Relaxed structures from a DFT study of an adatom of Au on free-standing monolayer 1T-SnSe2

They can include metastable forms and reference structures, such as a clean host or a free molecule. Learned potentials proposed many of the starting structures, and made any amorphous part.

A slab (AuSe72Sn36, charge -2, net moment 1 μB), relaxed in r2SCAN+rVV10:
109
Lattice="22.8928 0 0 -11.4464 19.8258 0 0 0 19" pbc="T T F"
Se 2.138 1.23 7.766
Se 20.756 1.234 7.777
Se 11.451 17.361 7.767
Se 5.716 1.1 7.935
Se 9.551 1.099 7.901
Se 13.347 1.108 7.907
Se 17.183 1.092 7.944
Se 3.819 4.402 7.936
Se 7.623 4.409 7.91
Se 11.457 4.403 7.904
Se 15.259 4.409 7.916
Se 19.093 4.401 7.945
Se -1.895 7.712 7.908
Se 1.895 7.719 7.908
Se 5.736 7.705 7.902
Se 9.534 7.713 7.905
Se 13.363 7.703 7.904
Se 17.161 7.714 7.908
Se -3.824 11.016 7.892
Se 0.01 11.013 7.891
Se 3.812 11.017 7.893
Se 7.642 11.007 7.901
Se 11.44 11.022 7.909
Se 15.271 11.006 7.901
Se -5.706 14.316 7.9
Se -1.909 14.32 7.89
Se 1.915 14.312 7.89
Se 5.709 14.325 7.906
Se 9.545 14.319 7.935
Se 13.352 14.327 7.935
Se -7.621 17.619 7.946
Se -3.804 17.611 7.9
Se -0.005 17.631 7.891
Se 3.821 17.612 7.906
Se -0.008 4.425 7.958
Se 7.612 17.622 7.957
Sn 0.003 0 8.567
Sn 11.449 0 9.477
Sn 5.737 3.309 9.509
Sn 9.544 3.306 9.488
Sn 13.353 3.306 9.492
Sn 17.159 3.311 9.518
Sn 1.916 3.359 9.549
Sn -3.821 6.629 9.501
Sn 0 6.64 9.511
Sn 3.825 6.628 9.495
Sn 7.637 6.608 9.487
Sn 11.449 6.608 9.484
Sn 15.261 6.609 9.492
Sn -5.721 9.912 9.478
Sn -1.908 9.92 9.474
Sn 1.911 9.918 9.474
Sn 5.726 9.912 9.476
Sn 9.543 9.909 9.487
Sn 13.356 9.909 9.487
Sn -7.613 13.2 9.491
Sn -3.809 13.212 9.47
Sn 0.002 13.217 9.463
Sn 3.813 13.212 9.473
Sn 7.619 13.2 9.494
Sn 11.45 13.204 9.508
Sn -9.491 16.488 9.544
Sn -5.693 16.505 9.502
Sn -1.9 16.52 9.47
Sn 1.902 16.52 9.473
Sn 5.697 16.506 9.509
Sn 9.497 16.488 9.549
Sn -7.577 19.803 9.544
Sn -3.79 19.82 9.492
Sn 3.796 19.822 9.499
Sn -1.912 3.358 9.561
Sn 7.583 19.804 9.561
Se 1.912 12.115 11.049
Se -0.005 15.416 11.05
Se 3.818 2.195 11.083
Se 7.638 2.211 11.077
Se 11.455 2.193 11.064
Se 15.243 2.212 11.084
Se 19.089 2.196 11.097
Se 5.746 5.509 11.076
Se 9.539 5.515 11.065
Se 13.357 5.506 11.066
Se 17.152 5.52 11.085
Se -1.919 5.573 11.101
Se 1.923 5.577 11.096
Se -3.827 8.833 11.065
Se 0.01 8.839 11.068
Se 3.819 8.834 11.062
Se 7.639 8.808 11.061
Se 11.441 8.809 11.065
Se 15.275 8.81 11.064
Se -5.703 12.095 11.059
Se -1.906 12.124 11.051
Se 5.706 12.103 11.061
Se 9.549 12.097 11.075
Se 13.351 12.107 11.077
Se -7.584 15.37 11.091
Se -3.779 15.4 11.063
Se 3.797 15.398 11.067
Se 7.578 15.373 11.095
Se 11.455 15.422 11.083
Se -5.655 18.71 11.092
Se -1.879 18.719 11.058
Se 1.884 18.725 11.063
Se 5.661 18.702 11.1
Au -0.003 0.001 11.169
Se 0.003 2.508 11.234
Se -9.273 18.572 11.215
Se 9.276 18.57 11.234

A slab (AuSe72Sn36, charge -2, net moment 1 μB), relaxed in r2SCAN+rVV10:
109
Lattice="22.8928 0 0 -11.4464 19.8258 0 0 0 19" pbc="T T F"
Se -5.704 14.305 7.638
Se -7.63 17.622 7.633
Se -3.795 17.613 7.638
Se 5.73 1.125 7.661
Se 9.561 1.102 7.663
Se 13.36 1.114 7.709
Se 2.01 1.219 7.66
Se 3.807 4.403 7.727
Se 7.626 4.415 7.676
Se 11.467 4.398 7.687
Se 15.286 4.391 7.75
Se -1.893 7.692 7.735
Se 1.875 7.707 7.72
Se 5.729 7.71 7.681
Se 9.53 7.714 7.677
Se 13.371 7.695 7.687
Se 17.161 7.698 7.709
Se -3.82 11.007 7.668
Se 0.004 11.003 7.681
Se 3.804 11.02 7.681
Se 7.634 11.009 7.681
Se 11.436 11.014 7.676
Se 15.272 10.994 7.663
Se -1.908 14.318 7.655
Se 1.919 14.32 7.681
Se 5.709 14.348 7.72
Se 9.536 14.327 7.727
Se 13.337 14.301 7.661
Se 11.395 17.476 7.661
Se 0.004 17.631 7.668
Se 3.838 17.619 7.735
Se 17.23 1.082 7.849
Se 19.124 4.362 7.849
Se 20.882 1.16 7.927
Se -0.041 4.394 7.869
Se 7.621 17.664 7.869
Sn -11.288 19.735 8.925
Sn -7.615 13.199 9.235
Sn -3.813 13.214 9.229
Sn -0.001 13.218 9.245
Sn -9.486 16.469 9.239
Sn -5.702 16.509 9.211
Sn -1.904 16.52 9.229
Sn -7.559 19.806 9.239
Sn -3.792 19.821 9.235
Sn 11.443 0.001 9.255
Sn 15.234 0.003 9.332
Sn 5.742 3.313 9.27
Sn 9.544 3.307 9.255
Sn 13.352 3.307 9.296
Sn 3.825 6.634 9.284
Sn 7.635 6.611 9.259
Sn 11.446 6.608 9.263
Sn 15.258 6.608 9.296
Sn 19.061 6.631 9.332
Sn -5.726 9.915 9.255
Sn -1.914 9.919 9.269
Sn 1.906 9.919 9.267
Sn 5.721 9.914 9.258
Sn 9.539 9.907 9.259
Sn 13.354 9.907 9.255
Sn 3.809 13.214 9.267
Sn 7.614 13.196 9.283
Sn 11.448 13.196 9.27
Sn 1.899 16.523 9.269
Sn 17.159 3.31 9.406
Sn 1.951 3.362 9.393
Sn -0.007 6.639 9.359
Sn 5.693 16.512 9.359
Sn 9.51 16.454 9.394
Sn -1.919 3.366 9.544
Sn 7.571 19.804 9.544
Se 7.635 2.207 10.832
Se 11.436 2.194 10.845
Se 5.75 5.506 10.849
Se 9.53 5.511 10.838
Se 7.638 8.807 10.836
Se 11.439 8.817 10.837
Se 15.263 8.824 10.845
Se -5.706 12.115 10.821
Se -1.921 12.134 10.827
Se 1.906 12.116 10.838
Se 9.553 12.093 10.849
Se 13.352 12.11 10.832
Se -7.607 15.402 10.813
Se -3.803 15.412 10.803
Se -0.023 15.421 10.827
Se -9.414 18.652 10.776
Se -5.696 18.712 10.813
Se -1.899 18.71 10.821
Se 3.87 2.161 10.862
Se 15.203 2.216 10.928
Se 13.344 5.513 10.862
Se 1.947 5.599 10.929
Se 17.128 5.551 10.928
Se 3.82 8.839 10.85
Se -3.846 8.861 10.863
Se 0.008 8.857 10.878
Se 5.702 12.098 10.85
Se 7.57 15.339 10.929
Se 3.779 15.389 10.878
Se 11.509 15.392 10.863
Se 1.849 18.725 10.863
Se -1.944 5.644 10.987
Se 5.587 18.687 10.987
Se 19.043 2.222 11.068
Se 0.065 2.699 11.293
Se 9.141 18.42 11.293
Au 22.12 0.446 11.367

A slab (AuSe72Sn36, charge -2, net moment 3 μB), relaxed in r2SCAN+rVV10:
109
Lattice="22.8928 0 0 -11.4464 19.8258 0 0 0 19" pbc="T T F"
Se 2.104 1.217 7.778
Se 20.789 1.217 7.783
Se 11.446 17.398 7.771
Se 5.73 1.094 7.941
Se 9.533 1.101 7.908
Se 13.36 1.101 7.908
Se 17.164 1.095 7.944
Se 3.811 4.414 7.941
Se 7.627 4.403 7.91
Se 11.447 4.412 7.904
Se 15.267 4.403 7.913
Se 19.082 4.414 7.945
Se -1.91 7.71 7.911
Se 1.909 7.71 7.91
Se 5.719 7.704 7.9
Se 9.546 7.704 7.898
Se 13.348 7.705 7.9
Se 17.174 7.704 7.904
Se -3.818 11.012 7.888
Se 0 11.023 7.891
Se 3.817 11.012 7.885
Se 7.632 11.019 7.895
Se 11.447 11.019 7.901
Se 15.261 11.019 7.898
Se -5.722 14.318 7.906
Se -1.9 14.316 7.891
Se 1.9 14.316 7.89
Se 5.722 14.318 7.904
Se 9.529 14.32 7.931
Se 13.365 14.319 7.931
Se -3.812 17.626 7.911
Se 0 17.629 7.893
Se 3.813 17.627 7.91
Se -0.001 4.421 7.958
Se -7.614 17.617 7.95
Se 7.616 17.618 7.952
Sn 0.001 0 8.563
Sn 11.447 0.001 9.483
Sn 5.738 3.314 9.514
Sn 9.543 3.309 9.491
Sn 13.35 3.309 9.492
Sn 17.155 3.313 9.518
Sn -3.825 6.636 9.501
Sn 0 6.646 9.516
Sn 3.825 6.636 9.498
Sn 7.636 6.611 9.486
Sn 11.446 6.609 9.479
Sn 15.256 6.611 9.489
Sn -5.723 9.913 9.475
Sn -1.91 9.922 9.474
Sn 1.91 9.922 9.474
Sn 5.723 9.913 9.471
Sn 9.54 9.908 9.48
Sn 13.353 9.908 9.482
Sn -7.613 13.196 9.492
Sn -3.808 13.211 9.472
Sn 0 13.217 9.466
Sn 3.809 13.211 9.471
Sn 7.613 13.195 9.489
Sn 11.446 13.202 9.503
Sn -9.484 16.479 9.548
Sn -5.69 16.503 9.512
Sn -1.898 16.519 9.477
Sn 1.899 16.519 9.476
Sn 5.691 16.503 9.51
Sn -3.787 19.821 9.502
Sn 3.788 19.821 9.502
Sn -1.917 3.373 9.563
Sn 1.918 3.373 9.56
Sn 9.484 16.478 9.551
Sn -7.567 19.801 9.554
Sn 7.567 19.801 9.559
Se 3.807 2.197 11.091
Se 7.643 2.199 11.082
Se 11.446 2.2 11.069
Se 15.249 2.198 11.084
Se 19.087 2.197 11.095
Se 5.726 5.522 11.079
Se 9.55 5.516 11.065
Se 13.342 5.516 11.066
Se 17.167 5.522 11.083
Se -1.938 5.583 11.105
Se 1.94 5.583 11.103
Se -3.824 8.829 11.064
Se 0 8.847 11.073
Se 3.825 8.829 11.061
Se 7.628 8.816 11.059
Se 11.446 8.801 11.06
Se 15.264 8.816 11.062
Se -5.714 12.102 11.06
Se -1.897 12.123 11.052
Se 1.898 12.123 11.051
Se 5.715 12.101 11.057
Se 9.528 12.109 11.07
Se 13.363 12.109 11.072
Se -7.584 15.356 11.095
Se -3.787 15.402 11.072
Se 0.001 15.406 11.054
Se 3.787 15.402 11.07
Se 7.583 15.354 11.095
Se 11.448 15.431 11.081
Se -5.645 18.713 11.101
Se -1.89 18.723 11.068
Se 1.891 18.722 11.068
Se 5.644 18.711 11.102
Au 22.89 0 11.166
Se 0.001 2.501 11.229
Se -9.282 18.575 11.217
Se 9.28 18.572 11.222

A slab (AuSe72Sn36, charge +2, net moment 1 μB), relaxed in HSE06:
109
Lattice="22.9362 0 0 -11.4681 19.8634 0 0 0 19" pbc="T T F"
Se 2.007 1.257 7.625
Se 11.384 17.497 7.622
Se -7.645 17.656 7.632
Se 5.797 1.139 7.674
Se 5.756 7.723 7.747
Se -0.012 11.02 7.744
Se 3.82 11.037 7.738
Se 7.658 11.016 7.745
Se -5.74 14.324 7.683
Se -1.907 14.344 7.702
Se 13.381 14.273 7.67
Se 1.918 14.365 7.744
Se -3.806 17.673 7.684
Se 9.601 1.126 7.764
Se 3.816 4.431 7.767
Se 7.684 4.429 7.76
Se 11.508 4.411 7.842
Se -1.928 7.69 7.847
Se 1.881 7.717 7.786
Se 9.588 7.706 7.79
Se 13.402 7.69 7.841
Se -3.833 11.002 7.755
Se 11.475 10.993 7.757
Se 15.294 10.986 7.762
Se 9.539 14.342 7.763
Se 5.725 14.377 7.784
Se 0.023 17.683 7.756
Se 3.844 17.688 7.846
Se 13.425 1.122 7.864
Se 15.336 4.388 7.93
Se 17.209 7.676 7.864
Se 7.632 17.702 7.95
Se 17.278 1.101 8.008
Se 19.154 4.349 8.009
Se -0.046 4.403 7.953
Se 21.015 1.11 8.065
Sn -11.25 19.736 8.795
Sn 3.92 0.007 9.178
Sn -5.711 16.539 9.215
Sn 13.423 16.464 9.175
Sn 7.676 0 9.277
Sn 5.765 3.336 9.292
Sn 7.659 6.63 9.345
Sn 3.842 6.668 9.312
Sn -1.913 9.945 9.342
Sn 1.911 9.95 9.314
Sn 5.728 9.935 9.301
Sn 9.556 9.916 9.343
Sn -7.63 13.216 9.274
Sn -3.816 13.239 9.26
Sn -0.001 13.243 9.279
Sn 3.807 13.234 9.313
Sn 7.615 13.202 9.309
Sn 11.462 13.202 9.288
Sn -1.905 16.549 9.262
Sn 1.9 16.548 9.343
Sn 11.471 0 9.366
Sn 9.575 3.317 9.369
Sn 1.959 3.4 9.409
Sn 11.478 6.615 9.411
Sn 0.001 6.673 9.436
Sn -5.733 9.93 9.364
Sn 13.384 9.913 9.366
Sn 5.69 16.526 9.434
Sn 9.504 16.467 9.404
Sn 13.387 3.313 9.459
Sn 15.292 6.613 9.459
Sn -3.833 6.653 9.477
Sn 3.791 19.857 9.477
Sn 17.194 3.315 9.574
Sn -1.906 3.397 9.68
Sn 7.575 19.815 9.677
Se -9.593 18.779 10.652
Se 3.846 2.153 10.833
Se -7.64 15.474 10.794
Se -3.837 15.457 10.817
Se 11.527 15.455 10.829
Se -5.754 18.742 10.795
Se 7.624 2.189 10.87
Se 5.73 5.515 10.885
Se 9.537 5.517 10.938
Se 7.63 8.838 10.896
Se 11.459 8.847 10.936
Se 0.015 8.891 10.933
Se 3.832 8.851 10.884
Se 1.896 12.148 10.871
Se 5.72 12.12 10.883
Se 9.558 12.145 10.882
Se -5.734 12.183 10.868
Se -1.921 12.174 10.866
Se 13.384 12.166 10.867
Se -0.035 15.44 10.867
Se 3.777 15.405 10.932
Se -1.949 18.738 10.869
Se 11.44 2.189 10.96
Se 13.364 5.527 11.01
Se 1.986 5.597 10.962
Se -3.826 8.906 10.962
Se 15.292 8.862 10.959
Se 7.616 15.347 10.959
Se 1.843 18.724 10.963
Se 15.254 2.189 11.068
Se 17.198 5.559 11.068
Se -1.927 5.67 11.091
Se 5.596 18.697 11.089
Se 19.116 2.205 11.173
Se 0.108 2.668 11.306
Se 9.215 18.435 11.301
Au 22.302 0.368 11.378

A slab (AuSe72Sn36, charge +1), relaxed in HSE06:
109
Lattice="22.9362 0 0 -11.4681 19.8634 0 0 0 19" pbc="T T F"
Se 20.924 1.252 7.632
Se 11.547 17.494 7.632
Se 7.64 17.653 7.641
Se 13.342 1.11 7.714
Se 17.146 1.131 7.665
Se 11.433 4.406 7.747
Se 15.27 4.423 7.713
Se 9.532 7.699 7.747
Se 13.365 7.716 7.725
Se 17.198 7.725 7.729
Se -3.819 11.037 7.737
Se 0.004 11.028 7.749
Se 3.817 11.018 7.736
Se 7.632 11 7.714
Se 11.465 11.012 7.713
Se 15.289 11.031 7.73
Se 1.905 14.342 7.715
Se 5.729 14.328 7.684
Se 9.552 14.283 7.665
Se -1.915 14.353 7.749
Se -0.018 17.66 7.736
Se 3.805 17.661 7.684
Se 9.511 1.103 7.789
Se 7.593 4.384 7.829
Se 19.125 4.428 7.763
Se -1.89 7.717 7.781
Se 1.907 7.702 7.817
Se 5.711 7.685 7.789
Se 13.397 14.349 7.763
Se -5.73 14.368 7.781
Se -3.844 17.664 7.817
Se 5.647 1.083 7.947
Se 3.761 4.349 7.947
Se 0.032 4.4 7.935
Se -7.642 17.691 7.935
Se 1.906 1.1 8.042
Sn 11.245 19.735 8.804
Sn 19.014 0.005 9.184
Sn 5.705 16.536 9.224
Sn 9.512 16.464 9.184
Sn 15.255 0 9.253
Sn 13.36 3.314 9.287
Sn 17.168 3.336 9.274
Sn 11.457 6.615 9.304
Sn 15.274 6.626 9.29
Sn -3.845 6.663 9.318
Sn -5.734 9.932 9.293
Sn -1.915 9.945 9.314
Sn 1.912 9.943 9.329
Sn 5.73 9.93 9.308
Sn 9.55 9.913 9.288
Sn 13.375 9.915 9.29
Sn -7.62 13.202 9.319
Sn -3.813 13.233 9.314
Sn 0.001 13.243 9.297
Sn 3.814 13.237 9.273
Sn 7.627 13.211 9.253
Sn 11.473 13.2 9.274
Sn -1.901 16.548 9.329
Sn 1.902 16.548 9.273
Sn -0.003 19.86 9.308
Sn 9.549 3.31 9.355
Sn -1.96 3.401 9.414
Sn 3.828 6.65 9.408
Sn 7.641 6.614 9.355
Sn -0.005 6.667 9.415
Sn -9.503 16.465 9.415
Sn -5.697 16.526 9.415
Sn -3.795 19.854 9.408
Sn 5.734 3.311 9.478
Sn 1.902 3.392 9.64
Sn -7.58 19.814 9.64
Se 9.588 18.778 10.656
Se 15.291 2.195 10.829
Se 19.079 2.157 10.825
Se 9.546 12.145 10.83
Se 5.74 12.163 10.844
Se 11.407 15.444 10.826
Se 3.832 15.455 10.822
Se 7.636 15.463 10.793
Se 5.741 18.745 10.793
Se 1.936 18.753 10.843
Se 11.486 2.2 10.878
Se 9.568 5.524 10.901
Se 13.377 5.513 10.856
Se 17.181 5.515 10.857
Se -1.983 5.601 10.949
Se 7.648 8.847 10.878
Se 11.462 8.828 10.856
Se 15.285 8.825 10.854
Se -3.842 8.852 10.876
Se -0.011 8.881 10.92
Se 3.841 8.889 10.913
Se -5.722 12.11 10.877
Se -1.904 12.143 10.875
Se 13.367 12.122 10.857
Se 1.919 12.16 10.865
Se -7.608 15.345 10.949
Se -3.782 15.413 10.92
Se 0.022 15.445 10.865
Se -1.849 18.745 10.913
Se 7.682 2.201 10.975
Se 5.748 5.552 10.975
Se 1.942 5.668 11.045
Se -5.588 18.711 11.045
Se 3.835 2.214 11.117
Se -0.101 2.675 11.287
Se -9.202 18.438 11.287
Au 0.671 0.387 11.368

A slab (AuSe72Sn36, net moment 1 μB), relaxed in HSE06:
109
Lattice="22.9362 0 0 -11.4681 19.8634 0 0 0 19" pbc="T T F"
Se 2.016 1.23 7.641
Se -7.629 17.642 7.635
Se 5.759 1.119 7.656
Se 9.582 1.105 7.672
Se 13.4 1.106 7.724
Se 3.813 4.416 7.723
Se 7.655 4.419 7.677
Se 11.488 4.408 7.694
Se -1.901 7.716 7.743
Se 1.89 7.726 7.728
Se 5.74 7.732 7.693
Se 9.56 7.728 7.688
Se 13.395 7.715 7.699
Se 17.206 7.709 7.721
Se -3.817 11.025 7.69
Se 0.002 11.029 7.707
Se 3.822 11.04 7.707
Se 7.646 11.035 7.706
Se 11.468 11.029 7.694
Se 15.298 11.016 7.683
Se -5.717 14.33 7.658
Se -1.902 14.34 7.682
Se 1.922 14.349 7.715
Se 13.374 14.315 7.675
Se 5.727 14.366 7.749
Se 11.405 17.498 7.659
Se -3.8 17.644 7.653
Se 0.017 17.654 7.692
Se 15.323 4.396 7.754
Se 19.155 4.369 7.85
Se 9.55 14.354 7.751
Se 3.84 17.648 7.759
Se 17.262 1.086 7.858
Se 20.942 1.147 7.923
Se -0.023 4.399 7.861
Se 7.646 17.68 7.883
Sn -11.299 19.769 8.874
Sn 5.758 3.322 9.249
Sn 9.567 3.312 9.244
Sn -7.626 13.221 9.238
Sn -3.814 13.236 9.238
Sn -9.501 16.494 9.22
Sn -5.705 16.536 9.205
Sn -1.902 16.548 9.236
Sn -7.565 19.844 9.206
Sn -3.794 19.857 9.224
Sn 15.265 -0.002 9.333
Sn 13.381 3.313 9.289
Sn -3.835 6.644 9.322
Sn 3.837 6.649 9.272
Sn 7.655 6.623 9.25
Sn 11.472 6.619 9.256
Sn 15.29 6.62 9.289
Sn -0.003 6.654 9.342
Sn -5.732 9.933 9.258
Sn -1.914 9.937 9.274
Sn 1.913 9.939 9.273
Sn 5.734 9.932 9.264
Sn 9.56 9.923 9.262
Sn 13.383 9.923 9.255
Sn 0.002 13.241 9.261
Sn 3.817 13.236 9.284
Sn 7.627 13.216 9.297
Sn 11.47 13.216 9.273
Sn 1.906 16.552 9.284
Sn 0.001 19.861 9.255
Sn 17.193 3.317 9.391
Sn 1.957 3.374 9.366
Sn 5.704 16.538 9.367
Sn 9.524 16.483 9.393
Sn -1.918 3.371 9.522
Sn 7.59 19.839 9.535
Se -9.461 18.712 10.721
Se 3.862 2.17 10.814
Se 7.653 2.206 10.798
Se 11.452 2.204 10.822
Se 5.757 5.515 10.818
Se 9.555 5.514 10.81
Se 13.368 5.525 10.839
Se 3.836 8.846 10.835
Se 7.65 8.821 10.82
Se 11.471 8.827 10.819
Se 15.288 8.841 10.828
Se -3.844 8.874 10.847
Se -5.726 12.142 10.81
Se -1.919 12.148 10.822
Se 1.907 12.136 10.838
Se 5.72 12.11 10.847
Se 9.571 12.116 10.84
Se 13.387 12.131 10.816
Se -7.615 15.44 10.79
Se -3.819 15.448 10.792
Se -0.016 15.449 10.825
Se 11.524 15.437 10.837
Se -5.709 18.744 10.78
Se -1.913 18.754 10.804
Se 15.246 2.22 10.901
Se 1.961 5.595 10.891
Se 17.172 5.553 10.898
Se 0.004 8.867 10.862
Se 3.786 15.424 10.878
Se 7.602 15.366 10.917
Se 1.857 18.758 10.853
Se 19.079 2.231 11.029
Se -1.948 5.648 10.952
Se 5.601 18.732 10.968
Se 0.067 2.7 11.236
Se 9.162 18.461 11.254
Au 22.197 0.429 11.365

A slab (AuSe72Sn36, charge +2, net moment 1 μB), relaxed in rev-vdW-DF2:
109
Lattice="23.0873 0 0 -11.5437 19.9942 0 0 0 19" pbc="T T F"
Se 2.111 1.231 7.743
Se 11.534 17.547 7.742
Se 20.968 1.225 7.783
Se 5.784 1.104 7.934
Se 9.627 1.107 7.947
Se 7.712 4.433 7.905
Se 11.557 4.435 7.937
Se 3.86 4.45 7.899
Se 1.911 7.783 7.909
Se 5.781 7.774 7.879
Se 9.636 7.765 7.902
Se 13.479 7.766 7.935
Se -0.019 11.123 7.941
Se 3.834 11.119 7.895
Se 7.703 11.103 7.883
Se 11.559 11.098 7.907
Se 15.396 11.102 7.943
Se 9.62 14.425 7.904
Se 13.479 14.429 7.933
Se 1.904 14.453 7.947
Se 5.761 14.451 7.918
Se 13.469 1.114 7.96
Se 17.311 1.108 7.97
Se 15.395 4.439 7.955
Se -0.012 4.468 7.953
Se 19.237 4.45 7.965
Se -1.935 7.785 7.954
Se 17.311 7.774 7.952
Se -3.853 11.119 7.963
Se -5.767 14.443 7.974
Se -1.938 14.451 7.976
Se -7.67 17.757 7.958
Se -3.847 17.767 7.977
Se -0.01 17.772 7.971
Se 3.837 17.778 7.965
Se 7.67 17.772 7.96
Sn -11.538 19.989 8.419
Sn 9.629 3.336 9.538
Sn 5.798 3.351 9.513
Sn 1.958 3.455 9.538
Sn 3.867 6.713 9.498
Sn 7.706 6.668 9.497
Sn 11.547 6.662 9.535
Sn 1.925 10.016 9.515
Sn 5.769 9.999 9.477
Sn 9.622 9.985 9.498
Sn 13.468 9.986 9.536
Sn 3.834 13.321 9.521
Sn 7.664 13.289 9.505
Sn 11.541 13.296 9.517
Sn -9.559 16.595 9.549
Sn 9.534 16.571 9.541
Sn 7.732 0.001 9.561
Sn 11.543 -0.001 9.564
Sn 13.463 3.335 9.566
Sn 17.298 3.344 9.57
Sn -1.939 3.432 9.589
Sn -3.862 6.705 9.565
Sn 0.004 6.726 9.554
Sn 15.387 6.667 9.563
Sn -5.771 9.998 9.557
Sn -1.925 10.017 9.56
Sn -7.678 13.295 9.558
Sn -3.841 13.323 9.589
Sn -0.002 13.332 9.567
Sn -5.736 16.64 9.594
Sn 5.725 16.63 9.564
Sn -1.914 16.659 9.593
Sn 1.908 16.654 9.57
Sn -7.612 19.973 9.552
Sn 3.81 19.987 9.575
Sn 7.609 19.959 9.595
Au 23.011 0.061 11.09
Se 3.813 2.218 11.1
Se 7.681 2.23 11.14
Se 19.279 2.203 11.15
Se 1.965 5.635 11.135
Se 5.769 5.564 11.101
Se 9.611 5.56 11.125
Se 3.865 8.908 11.104
Se 7.691 8.888 11.094
Se 11.534 8.889 11.124
Se 1.934 12.212 11.141
Se 5.762 12.19 11.108
Se 9.611 12.213 11.105
Se 13.455 12.223 11.139
Se 7.653 15.476 11.142
Se 11.532 15.58 11.102
Se 11.536 2.223 11.16
Se 15.398 2.214 11.172
Se -1.926 5.619 11.182
Se 13.465 5.556 11.156
Se 17.326 5.556 11.168
Se -3.85 8.905 11.172
Se 0.013 8.915 11.152
Se 15.388 8.892 11.156
Se -5.775 12.206 11.179
Se -1.917 12.218 11.179
Se -7.676 15.514 11.18
Se -3.838 15.544 11.199
Se 0.003 15.545 11.184
Se 3.832 15.526 11.161
Se -9.43 18.769 11.19
Se -5.733 18.882 11.182
Se -1.917 18.893 11.184
Se 1.907 18.878 11.181
Se 5.721 18.856 11.191
Se 0.051 2.527 11.258
Se 9.4 18.692 11.252

A slab (AuSe72Sn36, charge +1), relaxed in rev-vdW-DF2:
109
Lattice="23.0873 0 0 -11.5437 19.9942 0 0 0 19" pbc="T T F"
Se 2.02 1.264 7.619
Se 11.461 17.613 7.614
Se -7.684 17.766 7.625
Se 5.828 1.139 7.655
Se 9.655 1.118 7.705
Se 11.573 4.437 7.738
Se 7.712 4.454 7.704
Se 5.771 7.779 7.726
Se 9.629 7.769 7.717
Se 13.488 7.752 7.737
Se -3.84 11.091 7.731
Se 3.84 11.112 7.739
Se 7.692 11.106 7.724
Se 11.542 11.086 7.702
Se 15.404 11.073 7.703
Se -5.765 14.42 7.674
Se -1.916 14.436 7.712
Se 9.599 14.445 7.746
Se 13.472 14.377 7.652
Se -3.826 17.777 7.675
Se 0.019 17.775 7.731
Se 13.509 1.113 7.78
Se 15.439 4.416 7.821
Se 3.832 4.458 7.751
Se 17.335 7.738 7.779
Se -1.921 7.754 7.813
Se 1.897 7.768 7.78
Se -0.005 11.101 7.751
Se 1.928 14.448 7.751
Se 5.765 14.467 7.778
Se 3.868 17.782 7.812
Se 17.396 1.099 7.934
Se -0.043 4.431 7.926
Se 19.291 4.38 7.934
Se 7.685 17.817 7.922
Se 21.148 1.12 8.022
Sn -11.333 19.872 8.826
Sn 3.944 0.001 9.209
Sn -9.573 16.577 9.207
Sn -5.742 16.645 9.249
Sn 7.728 -0.001 9.282
Sn 9.634 3.337 9.316
Sn 5.803 3.355 9.302
Sn 7.708 6.67 9.32
Sn 11.55 6.661 9.332
Sn -5.77 9.999 9.336
Sn 5.769 9.999 9.33
Sn 9.621 9.984 9.319
Sn 13.471 9.982 9.313
Sn -7.679 13.301 9.279
Sn -3.839 13.324 9.305
Sn -0.002 13.331 9.337
Sn 7.67 13.295 9.349
Sn 11.539 13.29 9.298
Sn -1.915 16.658 9.306
Sn -0.001 19.992 9.338
Sn 13.47 3.334 9.383
Sn 1.972 3.416 9.433
Sn -3.86 6.697 9.436
Sn 3.865 6.705 9.351
Sn 15.391 6.662 9.382
Sn -1.926 10.009 9.366
Sn 1.925 10.01 9.355
Sn 3.838 13.323 9.354
Sn 5.736 16.641 9.447
Sn 9.573 16.578 9.425
Sn 1.913 16.659 9.366
Sn 3.815 19.989 9.436
Sn 17.308 3.337 9.51
Sn 0 6.708 9.45
Sn -1.928 3.417 9.663
Sn 7.623 19.955 9.662
Se -9.653 18.9 10.717
Se 3.882 2.165 10.89
Se 7.693 2.209 10.896
Se 11.52 2.216 10.945
Se 5.788 5.549 10.925
Se 9.618 5.551 10.923
Se 7.699 8.885 10.924
Se 11.546 8.89 10.921
Se 15.384 8.91 10.943
Se -5.783 12.245 10.911
Se -1.934 12.24 10.939
Se 5.762 12.195 10.95
Se 9.633 12.207 10.922
Se 13.477 12.227 10.893
Se -0.023 15.549 10.94
Se 11.609 15.549 10.885
Se -7.685 15.568 10.856
Se -3.858 15.557 10.89
Se -5.782 18.865 10.857
Se -1.952 18.879 10.912
Se 15.345 2.218 11.043
Se 1.991 5.63 11.017
Se 13.451 5.564 10.967
Se 17.295 5.596 11.043
Se -3.873 8.95 10.982
Se 0.008 8.937 10.996
Se 3.864 8.908 10.951
Se 1.915 12.224 10.953
Se 3.81 15.52 10.995
Se 7.667 15.457 11.013
Se 1.858 18.873 10.983
Se -1.966 5.706 11.113
Se 5.622 18.844 11.112
Se 19.218 2.234 11.188
Se 9.263 18.556 11.349
Au 22.391 0.406 11.386
Se 0.103 2.701 11.355
